Relaxed surfaces of ScHfN2 (P4/nmm)

Miller indices refer to the conventional cell with roughly a = 3.2 Å, c = 9.0 Å. A slab's termination, or an adsorbate's site, needn't be the most stable one. Unless it was free, the lattice is the bulk crystal's, which may come from another functional.

A (001) slab (4 Hf, 8 N and 4 Sc atoms), relaxed in r2SCAN:
16
Lattice="3.1868 0 0 0 3.1868 0 0 0 30.7714" pbc="T T F"
N 0.797 0.797 7.48
Hf 2.39 2.39 7.637
N 2.39 2.39 9.695
Sc 0.797 0.797 9.83
N 0.797 0.797 12.027
Sc 2.39 2.39 11.968
Hf 0.797 0.797 14.19
N 2.39 2.39 14.273
N 0.797 0.797 16.498
Hf 2.39 2.39 16.582
N 2.39 2.39 18.744
Sc 0.797 0.797 18.804
Sc 2.39 2.39 20.941
N 0.797 0.797 21.077
Hf 0.797 0.797 23.134
N 2.39 2.39 23.291

A (110) slab (10 Hf, 20 N and 10 Sc atoms), relaxed in r2SCAN:
40
Lattice="4.5069 0 0 0 9.0184 0 0 0 24.0137" pbc="T T F"
N 2.253 1.169 7.492
N 0 3.398 7.501
N 2.253 5.62 7.501
N 0 7.849 7.492
Sc 0 1.098 7.562
Hf 2.253 3.341 7.622
Hf 0 5.677 7.622
Sc 2.253 7.92 7.562
N 0 1.138 9.718
N 2.253 3.366 9.733
N 0 5.653 9.733
N 2.253 7.881 9.718
Sc 2.253 1.08 9.776
Hf 0 3.333 9.791
Hf 2.253 5.686 9.791
Sc 0 7.939 9.776
Sc 0 1.089 12.007
N 2.253 1.136 12.007
Hf 2.253 3.332 12.007
N 0 3.362 12.007
Hf 0 5.686 12.007
N 2.253 5.656 12.007
N 0 7.883 12.007
Sc 2.253 7.929 12.007
Sc 2.253 1.08 14.238
Hf 0 3.333 14.223
Hf 2.253 5.686 14.223
Sc 0 7.939 14.238
N 0 1.138 14.296
N 2.253 3.366 14.28
N 0 5.653 14.28
N 2.253 7.881 14.296
Hf 2.253 3.341 16.392
Hf 0 5.677 16.392
Sc 0 1.098 16.452
N 2.253 1.169 16.522
N 0 3.398 16.512
N 2.253 5.62 16.512
N 0 7.849 16.522
Sc 2.253 7.92 16.452
